Relaxed point defects in SnMg3Li2P4 (I-42m)

Each is one defect in a periodic cell, named by the atoms that it adds and removes. Nearby atoms may have rearranged, and its site needn't be the most stable one. Unless it was free, the lattice is the bulk crystal's, which may come from another functional.

One P vacancy (Li10Mg15P19Sn5, charge +3), loosely relaxed in r2SCAN:
49
Lattice="8.9075 2.9692 -5.9692 -2.9692 8.9075 -5.9692 8.9075 2.9692 5.9692" pbc="T T T"
Mg 6.012 8.882 -8.957
Mg 9.338 11.525 -8.652
P 4.453 7.456 -7.456
P 1.514 10.331 -7.43
P 7.468 10.393 -7.422
Li 8.783 6.037 -6.061
Li 0.106 8.772 -6.069
Mg 5.861 5.944 -5.953
Sn 3.03 8.905 -5.963
Li 5.949 8.932 -6.01
Mg 5.965 11.882 -5.966
Sn 8.915 8.968 -5.914
Li 11.856 8.993 -5.931
Li 8.903 11.92 -5.888
Mg 11.908 11.899 -5.933
P 1.528 7.415 -4.558
P 7.41 7.454 -4.555
P 4.407 4.428 -4.505
P 4.451 10.388 -4.505
P 10.394 10.406 -4.476
P 13.489 13.462 -4.523
Mg 5.927 2.999 -2.999
Mg 2.991 5.917 -2.985
Mg 5.845 8.854 -3.026
Mg 11.877 8.921 -2.981
Mg 8.922 11.903 -3.021
Mg 8.538 6.313 -2.691
P 7.4 4.457 -1.457
P 10.421 7.4 -1.466
P 16.319 7.446 -1.503
P 7.462 10.35 -1.514
P 1.403 4.494 -1.448
P 13.372 4.493 -1.418
P 4.459 7.395 -1.44
Sn 5.701 11.626 -0.403
Mg 3.21 3.219 -0.339
Li 6.01 2.953 0.021
Sn 5.926 5.908 0.017
Sn 11.84 5.924 0.027
Li 14.776 5.982 0.034
Li 5.983 8.806 0.018
Li 11.882 8.899 -0.033
Li 8.913 5.88 0.068
Mg 8.922 8.827 0.056
P 4.441 4.455 1.453
P 10.4 4.462 1.486
P 7.402 7.364 1.463
Mg 5.874 2.926 2.939
Mg 8.927 5.949 2.946

One P vacancy (Li10Mg15P19Sn5, charge -3, atomic moments summing to 0.8 μB), loosely relaxed in r2SCAN:
49
Lattice="8.9075 2.9692 -5.9692 -2.9692 8.9075 -5.9692 8.9075 2.9692 5.9692" pbc="T T T"
Mg 8.738 12.154 -9.111
Mg 5.907 8.905 -8.978
P 7.456 10.38 -7.493
P 4.416 7.438 -7.411
P 10.429 13.353 -7.429
Li 8.791 5.925 -6.079
Li -0.032 8.803 -6.052
Mg 5.945 5.897 -6.035
Sn 2.932 8.921 -5.984
Li 5.941 8.892 -5.976
Sn 8.881 8.872 -5.998
Li 8.928 11.844 -6.046
Li 2.973 5.939 -5.948
Mg 11.891 11.857 -5.928
Sn 9.242 3.351 -5.26
P 4.454 4.434 -4.491
P 7.445 7.38 -4.52
P 1.475 7.46 -4.504
P 10.364 10.341 -4.542
P 4.441 10.387 -4.54
P 13.316 13.302 -4.441
Mg 9.165 5.747 -3.162
Mg 5.928 2.898 -2.981
Mg 2.939 5.933 -2.978
Mg 6.021 8.918 -2.978
Mg 11.882 8.897 -2.992
Mg 8.862 11.815 -2.984
P 7.413 4.495 -1.519
P 4.468 7.419 -1.476
P 10.448 7.388 -1.458
P 16.314 7.43 -1.507
P 7.426 10.383 -1.495
P 4.378 1.495 -1.412
P 1.482 4.412 -1.441
Mg 8.902 2.968 -0.09
Li 8.916 5.952 -0.068
Mg 8.901 8.92 -0.092
Li 5.87 3.004 -0.013
Li 2.974 5.869 -0.027
Sn 11.942 5.929 -0.019
Li 15.058 5.908 -0.018
Sn 5.951 5.96 -0.007
Li 5.928 9.101 -0.023
Mg 2.786 2.797 0.341
P 4.445 4.465 1.445
P 10.418 4.458 1.406
P 7.438 7.445 1.425
Mg 5.966 3.032 2.996
Mg 8.853 5.89 2.972

One P vacancy (Li10Mg15P19Sn5, charge -4, atomic moments summing to 0.4 μB), loosely relaxed in r2SCAN:
49
Lattice="8.9075 2.9692 -5.9692 -2.9692 8.9075 -5.9692 8.9075 2.9692 5.9692" pbc="T T T"
Mg 5.88 8.86 -8.981
Mg 9.036 11.674 -8.928
P 4.342 7.416 -7.446
P 7.434 10.276 -7.41
P 10.481 13.261 -7.442
Mg 5.884 5.854 -6.168
Li 8.763 5.664 -6.08
Li -0.265 8.807 -6.089
Sn 2.872 8.9 -6.019
Li 5.849 8.867 -5.977
Li 8.92 11.794 -6.017
Mg 5.906 11.862 -6.049
Sn 8.843 8.776 -5.943
Mg 11.94 11.861 -5.851
P 4.468 4.385 -4.559
P 1.516 7.313 -4.584
P 7.264 7.36 -4.585
P 10.347 10.295 -4.576
P 4.368 10.375 -4.565
Sn 10.178 4.236 -4.32
P 13.285 13.248 -4.332
Mg 5.919 2.871 -3.017
Mg 2.989 5.872 -3.028
Mg 5.949 8.917 -2.975
Mg 11.818 8.88 -3.018
Mg 8.88 11.794 -3.034
Mg 8.689 6.032 -2.949
P 16.229 7.509 -1.687
P 7.518 10.292 -1.67
P 4.374 1.472 -1.48
P 1.423 4.435 -1.52
P 10.453 7.324 -1.483
P 4.407 7.407 -1.496
P 7.291 4.503 -1.415
Mg 8.901 8.882 -0.215
Sn 11.98 5.85 -0.076
Li 2.91 5.903 -0.09
Mg 2.821 2.885 0.018
Li 5.822 3 -0.021
Li 8.908 5.926 -0.021
Li 15.632 5.947 -0.003
Sn 5.869 6.023 0.041
Li 11.875 8.836 -0.004
Li 6.06 9.637 0.076
P 10.418 4.446 1.381
P 4.366 4.468 1.408
P 7.431 7.491 1.378
Mg 8.816 5.929 2.923
Mg 5.89 3.03 2.98

One Sn vacancy (Li10Mg15P20Sn4, charge -4), relaxed in r2SCAN:
49
Lattice="8.9075 2.9692 -5.9692 -2.9692 8.9075 -5.9692 8.9075 2.9692 5.9692" pbc="T T T"
Mg 5.877 8.89 -8.965
Mg 8.915 11.936 -8.959
P 4.352 7.451 -7.398
P 7.446 10.319 -7.402
P 10.484 13.313 -7.381
Mg 5.934 5.873 -6.145
Sn 8.875 8.776 -5.963
Li -0.666 8.941 -5.998
Sn 2.84 8.931 -5.976
Li 5.874 8.865 -5.957
Li 8.945 11.809 -5.985
Mg 5.936 11.87 -5.97
Li 8.869 5.276 -5.947
Li 2.967 5.933 -5.919
Mg 11.936 11.868 -5.794
P 7.379 7.325 -4.558
P 4.482 4.45 -4.511
P 1.451 7.415 -4.514
P 10.357 10.288 -4.541
P 4.383 10.361 -4.538
P 10.45 4.513 -4.326
P 13.296 13.285 -4.321
Mg 5.925 2.896 -2.987
Mg 2.967 5.932 -2.986
Mg 8.968 5.941 -2.996
Mg 6.001 8.892 -2.984
Mg 11.875 8.902 -2.986
Mg 8.918 11.811 -2.977
P 7.489 10.328 -1.651
P 16.26 7.482 -1.646
P 1.484 4.418 -1.458
P 4.45 7.448 -1.462
P 4.359 1.523 -1.412
P 7.396 4.516 -1.435
P 10.491 7.383 -1.432
Mg 8.907 8.962 -0.183
Li 2.968 5.934 -0.053
Li 5.899 3.029 -0.015
Sn 12.001 5.901 -0.007
Li 15.509 5.897 -0.023
Li 8.97 5.972 0.012
Sn 5.968 6.061 0.004
Li 5.976 9.573 0.026
Mg 2.909 2.964 0.178
P 10.457 4.473 1.431
P 4.488 4.55 1.427
P 7.466 7.513 1.407
Mg 5.928 3.024 2.994
Mg 8.838 5.944 2.985

One Sn vacancy (Li10Mg15P20Sn4, charge -3, atomic moments summing to 0.5 μB), relaxed in r2SCAN:
49
Lattice="8.9075 2.9692 -5.9692 -2.9692 8.9075 -5.9692 8.9075 2.9692 5.9692" pbc="T T T"
Mg 5.905 8.895 -8.951
Mg 8.925 11.905 -8.944
P 4.374 7.445 -7.415
P 7.456 10.325 -7.397
P 10.476 13.327 -7.384
Mg 5.948 5.874 -6.129
Li 8.883 5.371 -5.953
Sn 8.888 8.795 -5.955
Li -0.568 8.93 -5.997
Sn 2.86 8.918 -5.984
Li 5.889 8.869 -5.963
Li 8.94 11.825 -5.979
Mg 5.936 11.871 -5.971
Li 2.968 5.933 -5.929
Mg 11.931 11.879 -5.808
P 7.394 7.335 -4.554
P 4.48 4.453 -4.523
P 1.454 7.412 -4.525
P 10.358 10.31 -4.518
P 4.386 10.354 -4.545
P 10.425 4.471 -4.324
P 13.318 13.316 -4.311
Mg 5.915 2.929 -2.973
Mg 2.967 5.93 -2.986
Mg 8.944 5.931 -2.988
Mg 5.959 8.879 -3
Mg 11.876 8.904 -2.985
Mg 8.905 11.847 -2.989
P 16.305 7.457 -1.652
P 7.449 10.347 -1.662
P 10.469 7.39 -1.452
P 4.367 1.51 -1.413
P 1.488 4.42 -1.445
P 7.387 4.512 -1.431
P 4.442 7.446 -1.449
Mg 8.897 8.959 -0.165
Li 5.902 3.015 -0.008
Li 2.966 5.934 -0.041
Sn 11.983 5.916 -0.016
Li 15.43 5.903 -0.02
Sn 5.952 6.041 0.01
Li 8.954 5.97 0.004
Li 5.967 9.469 0.026
Mg 2.91 2.953 0.166
P 4.481 4.53 1.446
P 10.45 4.487 1.424
P 7.451 7.504 1.408
Mg 5.937 3.002 2.985
Mg 8.87 5.958 2.969

One interstitial P atom (Li10Mg15P21Sn5, charge +3), loosely relaxed in r2SCAN:
51
Lattice="8.9075 2.9692 -5.9692 -2.9692 8.9075 -5.9692 8.9075 2.9692 5.9692" pbc="T T T"
Mg 6.03 8.908 -8.962
Mg 9.037 11.739 -8.905
P 1.548 10.233 -7.478
P 4.527 7.437 -7.41
P 7.462 10.354 -7.408
P 10.441 13.289 -7.403
Li 0.03 8.836 -5.984
Sn 2.991 8.812 -5.959
Li 5.946 8.895 -5.972
Li 11.802 8.87 -5.98
Li 8.91 11.838 -5.976
Mg 5.939 5.916 -5.925
Li 8.916 5.963 -5.942
Sn 8.898 8.884 -5.94
Mg 5.938 11.79 -5.914
Mg 11.903 11.876 -5.892
P 1.47 7.29 -4.615
P 4.42 4.382 -4.52
P 7.395 7.444 -4.475
P 4.398 10.308 -4.491
P 10.368 10.378 -4.507
P 13.482 13.437 -4.488
P 10.485 4.538 -4.315
P 10.978 6.755 -3.926
Mg 5.891 2.886 -3.003
Mg 8.521 5.772 -2.972
Mg 2.937 5.875 -3.027
Mg 5.871 8.881 -2.984
Mg 11.96 9.195 -2.986
Mg 8.883 11.851 -3.026
P 10.529 7.207 -1.718
P 1.415 4.458 -1.499
P 4.383 7.387 -1.468
P 16.327 7.443 -1.478
P 7.373 10.428 -1.506
P 7.279 4.326 -1.363
Mg 2.992 2.871 -0.356
Mg 8.852 8.858 -0.165
Sn 5.867 5.959 -0.105
Li 5.879 2.821 0.043
Li 8.874 5.782 -0.01
Sn 11.94 5.817 -0.005
Li 14.855 5.933 0.009
Li 11.959 8.83 -0.048
Li 5.923 8.917 -0.016
P 10.401 4.452 1.44
P 7.38 7.326 1.363
P 4.283 4.26 1.611
Mg 8.9 5.92 2.942
Mg 5.971 2.842 3.05
Sn 8.847 2.97 5.841

One interstitial P atom (Li10Mg15P21Sn5, charge -1), loosely relaxed in r2SCAN:
51
Lattice="8.9075 2.9692 -5.9692 -2.9692 8.9075 -5.9692 8.9075 2.9692 5.9692" pbc="T T T"
Sn 5.968 11.87 -11.902
Mg 5.802 8.785 -9.003
Mg 8.854 11.821 -8.935
P 7.341 10.274 -7.539
P 4.413 7.38 -7.324
Mg 12.031 11.997 -6.308
Sn 8.688 8.642 -6.189
Mg 5.855 5.794 -5.971
Li 8.879 5.831 -5.971
Li 5.861 8.829 -5.954
Mg 5.946 11.799 -6.013
Li 0.009 8.921 -5.921
Sn 2.957 8.885 -5.897
Li 11.711 9.1 -5.788
Li 9.064 11.612 -5.768
P 7.281 7.236 -4.569
P 13.393 13.367 -4.588
P 4.397 4.302 -4.488
P 10.374 4.446 -4.464
P 1.493 7.394 -4.461
P 4.444 10.371 -4.477
P 11.094 11.117 -4.236
P 9.543 9.541 -4.087
Mg 5.934 2.858 -2.977
Mg 2.991 5.871 -2.977
Mg 8.897 5.976 -2.992
Mg 6.084 8.94 -3.034
Mg 11.851 8.973 -2.944
Mg 9.025 11.922 -2.934
P 13.292 4.477 -1.563
P 4.555 7.378 -1.593
P 1.471 4.361 -1.528
P 7.408 4.431 -1.482
P 16.341 7.35 -1.467
P 10.429 7.351 -1.422
P 7.453 10.448 -1.427
P 4.467 1.518 -1.311
Li 5.943 2.992 0.036
Sn 11.84 5.824 0.023
Sn 5.924 5.922 -0.044
Li 8.906 5.87 -0.01
Li 14.814 5.893 -0.006
Li 11.851 8.833 0.039
Li 5.996 8.894 -0.03
Mg 8.919 8.876 0.007
Mg 2.956 3.016 0.103
P 7.398 7.357 1.443
P 10.404 4.325 1.454
P 4.451 4.549 1.481
Mg 8.901 5.828 2.946
Mg 5.908 2.989 2.966

One interstitial P atom (Li10Mg15P21Sn5, charge -3), loosely relaxed in r2SCAN:
51
Lattice="8.9075 2.9692 -5.9692 -2.9692 8.9075 -5.9692 8.9075 2.9692 5.9692" pbc="T T T"
Mg 5.583 8.713 -9.06
Mg 8.765 11.765 -8.864
P 7.09 10.249 -7.712
P 4.422 7.291 -7.228
P 1.523 10.378 -7.224
Sn 9.109 9.081 -6.499
Mg 11.911 11.919 -6.399
Mg 5.942 11.753 -6.089
Li 8.902 5.997 -6.036
Li 6.027 8.808 -6.044
Sn 8.9 3.013 -5.919
Li -0.001 8.917 -5.863
Mg 5.93 5.837 -5.784
Sn 2.989 8.844 -5.842
Li 11.688 9.23 -5.671
Li 9.212 11.603 -5.651
P 7.473 7.414 -4.654
P 13.311 13.352 -4.684
P 4.458 10.372 -4.454
P 4.399 4.275 -4.435
P 10.364 4.463 -4.448
P 1.476 7.377 -4.42
P 11.2 11.185 -4.142
P 9.638 9.582 -3.933
Mg 6.166 8.923 -3.08
Mg 5.921 2.764 -2.985
Mg 8.856 6.013 -3.034
Mg 2.936 5.818 -2.898
Mg 11.843 8.947 -2.871
Mg 9.045 11.87 -2.877
P 1.513 4.149 -1.636
P 13.235 4.523 -1.597
P 4.579 7.375 -1.643
P 7.388 4.413 -1.514
P 10.397 7.343 -1.38
P 16.288 7.386 -1.434
P 7.43 10.474 -1.388
Sn 5.911 5.922 -0.093
Li 5.937 8.91 -0.065
Li 5.954 2.98 0.043
Li 8.884 5.835 -0.025
Li 14.76 5.897 -0.048
Mg 8.889 8.882 0.023
Mg 2.948 3.006 0.089
Sn 11.814 5.812 0.052
Li 11.847 8.785 0.103
P 10.399 4.235 1.428
P 7.347 7.334 1.436
P 4.442 4.558 1.462
Mg 8.869 5.744 2.92
Mg 5.9 3.015 2.968

One interstitial P atom (Li10Mg15P21Sn5, charge +2, atomic moments summing to 0.5 μB), loosely relaxed in r2SCAN:
51
Lattice="8.9075 2.9692 -5.9692 -2.9692 8.9075 -5.9692 8.9075 2.9692 5.9692" pbc="T T T"
Mg 6.01 8.9 -8.97
Mg 8.995 11.757 -8.926
P 1.534 10.257 -7.479
P 4.503 7.43 -7.419
P 7.455 10.345 -7.415
P 10.407 13.31 -7.423
Mg 5.941 5.899 -5.959
Li 0.016 8.841 -5.988
Sn 2.982 8.835 -5.966
Li 5.938 8.891 -5.98
Sn 8.902 8.871 -5.952
Li 11.816 8.858 -5.975
Li 8.9 11.845 -5.987
Mg 11.889 11.86 -5.95
Li 8.927 5.946 -5.95
Mg 5.937 11.8 -5.939
P 1.483 7.318 -4.599
P 4.432 4.387 -4.514
P 7.383 7.435 -4.504
P 4.403 10.321 -4.502
P 10.354 10.389 -4.531
P 13.427 13.377 -4.503
P 10.472 4.49 -4.393
P 11.054 6.683 -3.797
Mg 5.914 2.888 -3.003
Mg 8.561 5.809 -2.991
Mg 2.95 5.889 -3.016
Mg 5.878 8.878 -2.991
Mg 11.922 9.179 -3.001
Mg 8.872 11.842 -3.018
P 10.496 7.25 -1.632
P 1.427 4.453 -1.508
P 4.42 7.371 -1.472
P 16.333 7.406 -1.474
P 7.371 10.406 -1.498
P 7.319 4.35 -1.394
Mg 2.983 2.885 -0.297
Mg 8.861 8.866 -0.13
Sn 5.893 11.859 -0.066
Li 5.897 2.858 0.027
Li 8.88 5.812 -0.008
Sn 11.925 5.833 0.02
Sn 5.88 5.932 -0.049
Li 14.853 5.912 0
Li 11.948 8.84 -0.032
Li 5.921 8.894 -0.021
P 7.403 7.348 1.381
P 10.39 4.443 1.451
P 4.334 4.314 1.568
Mg 5.961 2.872 3.03
Mg 8.886 5.914 2.955

One interstitial P atom (Li10Mg15P21Sn5, charge -2, atomic moments summing to 0.4 μB), relaxed in r2SCAN:
51
Lattice="8.9075 2.9692 -5.9692 -2.9692 8.9075 -5.9692 8.9075 2.9692 5.9692" pbc="T T T"
Mg 5.703 8.748 -9.031
Mg 8.797 11.792 -8.907
P 7.193 10.28 -7.622
P 4.42 7.338 -7.273
Sn 8.861 8.83 -6.286
Mg 11.985 11.959 -6.344
Li 8.903 5.895 -6.011
Li 5.918 8.839 -5.998
Mg 5.937 11.787 -6.047
Sn 8.92 2.986 -5.93
Mg 5.893 5.814 -5.884
Li 0.007 8.921 -5.897
Sn 2.971 8.866 -5.871
Li 11.648 9.156 -5.74
Li 9.162 11.595 -5.735
P 7.388 7.339 -4.629
P 13.354 13.357 -4.635
P 4.4 4.287 -4.462
P 10.367 4.457 -4.459
P 4.448 10.373 -4.465
P 1.482 7.385 -4.441
P 11.147 11.148 -4.182
P 9.598 9.569 -3.973
Mg 6.121 8.939 -3.057
Mg 5.934 2.815 -2.979
Mg 8.885 6.002 -3.013
Mg 2.962 5.839 -2.939
Mg 11.859 8.961 -2.908
Mg 9.036 11.908 -2.909
P 1.504 4.236 -1.583
P 13.262 4.484 -1.574
P 4.566 7.377 -1.621
P 7.399 4.43 -1.501
P 16.312 7.365 -1.452
P 10.422 7.347 -1.401
P 7.444 10.465 -1.412
P 4.483 1.498 -1.284
Sn 5.915 5.927 -0.072
Li 5.953 2.991 0.04
Sn 11.83 5.813 0.036
Li 8.894 5.857 -0.019
Li 14.786 5.892 -0.026
Li 5.979 8.901 -0.046
Mg 8.908 8.881 0.007
Mg 2.959 3.009 0.097
Li 11.85 8.812 0.07
P 10.405 4.277 1.437
P 7.378 7.346 1.439
P 4.448 4.557 1.47
Mg 8.891 5.779 2.929
Mg 5.895 2.996 2.966

One interstitial Sn atom (Li10Mg15P20Sn6, charge +4), loosely relaxed in r2SCAN:
51
Lattice="8.9075 2.9692 -5.9692 -2.9692 8.9075 -5.9692 8.9075 2.9692 5.9692" pbc="T T T"
Mg 5.961 8.863 -8.973
Mg 8.976 11.86 -8.985
P 1.563 10.345 -7.48
P 7.415 10.413 -7.531
P 4.541 7.435 -7.378
Sn 8.918 8.896 -6.307
Mg 5.941 5.862 -5.965
Li 9.038 5.935 -6.009
Li 3 5.951 -5.969
Li 0.07 8.869 -6.025
Sn 3.003 8.9 -5.994
Li 5.962 8.988 -5.977
Li 8.804 11.859 -6.016
Mg 11.909 11.923 -5.974
Sn 8.852 3.017 -5.833
P 10.488 4.395 -4.583
P 4.426 10.406 -4.559
P 4.447 4.439 -4.484
P 1.558 7.454 -4.519
P 7.551 7.51 -4.5
P 10.289 10.281 -4.495
P 13.403 13.347 -4.494
Mg 5.962 2.955 -2.988
Mg 9.005 5.658 -3.001
Mg 2.98 5.954 -3.001
Mg 5.648 8.919 -2.984
Mg 12.205 8.862 -2.977
Mg 8.861 12.123 -3.005
Sn 8.926 8.893 -2.904
P 1.516 4.411 -1.563
P 10.435 7.417 -1.567
P 7.427 10.371 -1.568
P 7.389 4.476 -1.508
P 13.317 4.473 -1.427
P 4.403 7.384 -1.411
P 16.393 7.376 -1.429
Mg 3.044 2.939 -0.087
Mg 8.866 2.972 -0.073
Li 8.876 5.951 -0.051
Li 5.955 2.957 -0.037
Li 2.972 5.835 -0.003
Sn 5.94 5.919 -0.027
Li 14.86 5.924 -0.006
Li 5.948 8.871 -0.006
Sn 11.96 5.862 0.147
Mg 8.927 8.894 0.215
P 4.51 4.414 1.404
P 10.331 4.484 1.398
P 7.384 7.365 1.448
Mg 5.95 2.953 2.977
Mg 8.862 5.924 2.957

One interstitial Sn atom (Li10Mg15P20Sn6, charge +3, atomic moments summing to 0.6 μB), loosely relaxed in r2SCAN:
51
Lattice="8.9075 2.9692 -5.9692 -2.9692 8.9075 -5.9692 8.9075 2.9692 5.9692" pbc="T T T"
Mg 6.175 8.952 -8.964
Mg 8.893 11.914 -8.944
P 4.388 7.498 -7.404
P 1.553 10.314 -7.412
P 7.456 10.43 -7.399
Mg 11.875 11.875 -6.171
Sn 8.856 8.839 -6.071
Mg 5.986 5.906 -5.958
Li 8.908 5.939 -5.988
Li 8.923 11.904 -5.961
Li 0 8.832 -5.945
Li 5.94 8.986 -5.943
Sn 2.97 8.908 -5.659
P 4.414 4.484 -4.563
P 10.383 4.431 -4.541
P 7.435 7.447 -4.54
P 10.372 10.356 -4.49
P 13.376 13.396 -4.487
P 1.451 7.399 -4.435
P 4.486 10.417 -4.433
Sn 11.878 11.872 -3.058
Mg 5.958 3.231 -3.007
Mg 2.982 5.924 -2.981
Mg 8.91 5.937 -3.002
Mg 11.851 8.641 -3.009
Mg 5.952 8.868 -2.974
Mg 8.669 11.826 -2.998
P 1.473 4.463 -1.49
P 13.323 4.501 -1.486
P 4.49 7.378 -1.486
P 16.342 7.414 -1.489
P 7.438 4.495 -1.442
P 10.377 7.382 -1.44
P 7.387 10.354 -1.427
Mg 2.923 2.998 0.008
Li 6.015 2.974 0.001
Mg 8.92 3.004 0.017
Li 2.986 5.935 -0.028
Sn 5.944 5.941 -0.009
Li 8.907 5.939 0.006
Sn 11.871 5.936 -0.008
Li 14.828 5.943 -0.026
Li 5.923 8.883 0.01
Mg 8.895 8.871 0.018
Li 11.804 8.905 0
P 4.494 4.424 1.405
P 10.409 4.495 1.46
P 7.405 7.381 1.461
Mg 5.927 2.983 2.99
Mg 8.906 5.937 2.965
Sn 8.957 3.037 5.873

P in place of one Li atom (Li9Mg15P21Sn5, charge +4), loosely relaxed in r2SCAN:
50
Lattice="8.9075 2.9692 -5.9692 -2.9692 8.9075 -5.9692 8.9075 2.9692 5.9692" pbc="T T T"
Mg 5.959 8.861 -8.948
Mg 9.183 11.741 -8.778
P 7.434 10.435 -7.467
P 4.427 7.45 -7.432
P 1.491 10.339 -7.434
Mg 5.78 5.931 -5.971
P 8.897 5.932 -5.976
Li -0.019 8.876 -6.035
Sn 2.957 8.894 -5.989
Li 5.931 8.917 -6.038
Sn 8.904 9.117 -5.961
Li 11.851 8.887 -5.87
Mg 11.866 11.863 -5.921
Li 8.917 11.976 -5.896
P 10.129 4.609 -4.712
P 7.666 7.245 -4.715
P 4.417 4.415 -4.497
P 1.46 7.429 -4.537
P 4.451 10.364 -4.538
P 10.37 10.401 -4.456
P 13.358 13.328 -4.454
Mg 3.125 6.07 -3.133
Mg 5.917 2.959 -2.963
Mg 11.874 8.894 -2.961
Mg 8.862 11.895 -2.979
Mg 8.897 5.927 -2.831
Mg 5.622 9.032 -2.798
P 7.394 4.443 -1.465
P 10.397 7.412 -1.464
P 7.388 10.326 -1.49
P 13.39 4.515 -1.399
P 4.399 7.335 -1.399
P 1.231 4.286 -1.268
P 16.566 7.568 -1.263
Li 5.983 2.948 -0.056
Li 11.819 8.905 -0.051
Mg 3.107 2.951 -0.007
Mg 8.92 3 0.004
Sn 5.954 5.884 0.006
Li 8.896 5.93 -0.004
Sn 11.837 5.969 0.007
Mg 8.874 8.851 0.007
Sn 5.917 11.642 0.015
Li 14.843 5.932 0.097
Li 5.912 8.791 0.076
P 4.465 4.468 1.471
P 10.41 4.477 1.459
P 7.381 7.375 1.46
Mg 5.752 2.804 2.83
Mg 8.894 5.924 2.832

P in place of one Li atom (Li9Mg15P21Sn5, charge -2), loosely relaxed in r2SCAN:
50
Lattice="8.9075 2.9692 -5.9692 -2.9692 8.9075 -5.9692 8.9075 2.9692 5.9692" pbc="T T T"
Sn 6.207 11.781 -11.503
Mg 6.042 8.774 -8.876
Mg 9.089 11.697 -8.807
P 4.445 7.437 -7.36
P 7.437 10.345 -7.35
P 10.458 13.284 -7.29
P 8.256 4.865 -6.486
Sn 2.945 8.941 -6.042
Li 11.818 8.95 -6.024
Mg 6.039 6.015 -5.86
Sn 8.888 8.837 -5.899
Li 0.091 8.943 -5.879
Li 5.903 8.943 -5.88
Li 8.896 11.826 -5.882
Mg 11.926 11.867 -5.796
P 1.579 7.395 -4.551
P 4.505 4.417 -4.498
P 4.332 10.442 -4.53
P 10.361 10.358 -4.422
P 7.353 7.621 -4.33
P 13.458 13.274 -4.325
P 10.683 4.366 -4.186
Mg 8.885 5.898 -3.164
Mg 5.948 2.938 -2.989
Mg 3.072 5.996 -2.992
Mg 11.941 8.891 -2.972
Mg 5.869 9.109 -2.907
Mg 8.866 11.886 -2.938
P 15.618 7.781 -2.068
P 1.454 4.627 -1.559
P 4.389 1.523 -1.473
P 7.392 4.493 -1.489
P 10.482 7.339 -1.493
P 4.48 7.487 -1.421
P 7.44 10.441 -1.358
Mg 2.674 2.958 -0.08
Li 5.827 3.023 -0.052
Li 15.134 6.113 -0.141
Mg 8.984 8.883 -0.089
Mg 8.867 2.994 -0.005
Li 8.936 5.935 -0.045
Sn 11.928 5.904 0.029
Sn 5.939 5.962 -0.002
Li 5.987 8.913 0.039
Li 11.96 8.86 -0.004
P 4.332 4.48 1.312
P 7.478 7.434 1.385
P 10.385 4.473 1.482
Mg 5.628 2.865 2.865
Mg 8.848 5.939 3.077

P in place of one Li atom (Li9Mg15P21Sn5, charge -4), loosely relaxed in r2SCAN:
50
Lattice="8.9075 2.9692 -5.9692 -2.9692 8.9075 -5.9692 8.9075 2.9692 5.9692" pbc="T T T"
Mg 5.982 8.924 -8.932
Mg 9.086 11.459 -8.828
P 4.513 7.378 -7.504
P 7.427 10.236 -7.31
P 10.354 13.191 -7.319
Sn 2.97 8.909 -6.176
Mg 6.352 5.902 -6.038
P 8.926 5.959 -5.977
Sn 8.962 3.311 -5.883
Sn 8.848 8.531 -5.894
Li 8.844 11.717 -5.899
Li 5.875 8.87 -5.841
Li 0.074 8.958 -5.848
Mg 11.871 11.872 -5.714
P 4.597 4.419 -4.655
P 1.701 7.368 -4.634
P 4.253 10.456 -4.646
P 10.295 10.291 -4.444
P 13.446 13.451 -4.439
P 10.703 4.174 -4.132
P 7.072 7.7 -4.122
Mg 8.893 5.95 -3.315
Mg 3.367 6.135 -3.123
Mg 5.939 2.989 -3.02
Mg 11.866 8.891 -3.019
Mg 8.863 11.848 -2.965
Mg 5.753 9.321 -2.844
P 1.701 4.842 -1.868
P 4.39 1.532 -1.537
P 7.376 4.541 -1.499
P 10.433 7.34 -1.496
P 4.492 7.596 -1.329
P 7.428 10.538 -1.323
Mg 2.575 3.024 -0.086
Li 5.78 3.044 -0.083
Mg 8.849 2.976 -0.063
Li 14.94 5.848 -0.133
Li 2.871 6.028 -0.135
Li 12.033 8.835 -0.086
Li 8.907 5.937 -0.009
Sn 11.889 5.868 0.013
Sn 5.93 6.009 0.025
Mg 8.976 8.896 -0.036
Li 6.009 9.057 0.081
P 4.325 4.488 1.336
P 10.359 4.462 1.478
P 7.463 7.406 1.491
Mg 5.589 2.777 2.857
Mg 8.931 5.945 3.304
P 7.256 4.07 4.136

P in place of one Li atom (Li9Mg15P21Sn5, charge +1, atomic moments summing to 0.5 μB), relaxed in r2SCAN:
50
Lattice="8.9075 2.9692 -5.9692 -2.9692 8.9075 -5.9692 8.9075 2.9692 5.9692" pbc="T T T"
Mg 5.954 8.887 -8.951
Mg 8.983 11.788 -8.927
P 4.401 7.463 -7.44
P 1.476 10.386 -7.417
P 7.411 10.406 -7.438
Sn 8.97 8.99 -6.069
Mg 5.746 5.923 -5.982
Li 0.036 8.876 -5.978
Sn 2.944 8.92 -5.965
Li 5.914 8.95 -6.016
Mg 11.883 11.857 -5.969
Sn -2.899 8.782 -5.889
Li 8.89 11.905 -5.941
P 8.472 5.854 -5.849
P 7.469 7.414 -4.611
P 10.447 4.338 -4.46
P 4.422 4.395 -4.507
P 1.531 7.407 -4.52
P 4.423 10.391 -4.492
P 10.37 10.391 -4.506
P 13.37 13.336 -4.482
Mg 5.934 2.947 -2.967
Mg 8.95 5.834 -2.971
Mg 3.042 5.987 -3.007
Mg 11.844 8.902 -2.991
Mg 8.912 11.887 -2.979
Mg 5.84 8.951 -2.934
P 7.393 4.458 -1.456
P 1.536 4.56 -1.516
P 10.387 7.381 -1.475
P 7.432 10.355 -1.473
P 13.344 4.458 -1.437
P 4.5 7.403 -1.443
P 16.391 7.418 -1.375
Mg 2.888 2.968 -0.005
Li 5.902 2.974 -0.01
Mg 8.896 2.989 0.021
Li 2.993 5.948 0.002
Sn 5.949 5.92 0.023
Li 8.894 5.927 0.016
Sn 11.848 5.924 -0.002
Li 5.957 8.851 0.024
Mg 8.907 8.867 0.021
Li 11.814 8.888 -0.016
Li 14.842 5.887 0.053
P 4.442 4.47 1.463
P 10.394 4.472 1.483
P 7.411 7.38 1.494
Mg 5.813 2.923 2.951
Mg 8.975 5.996 3.02
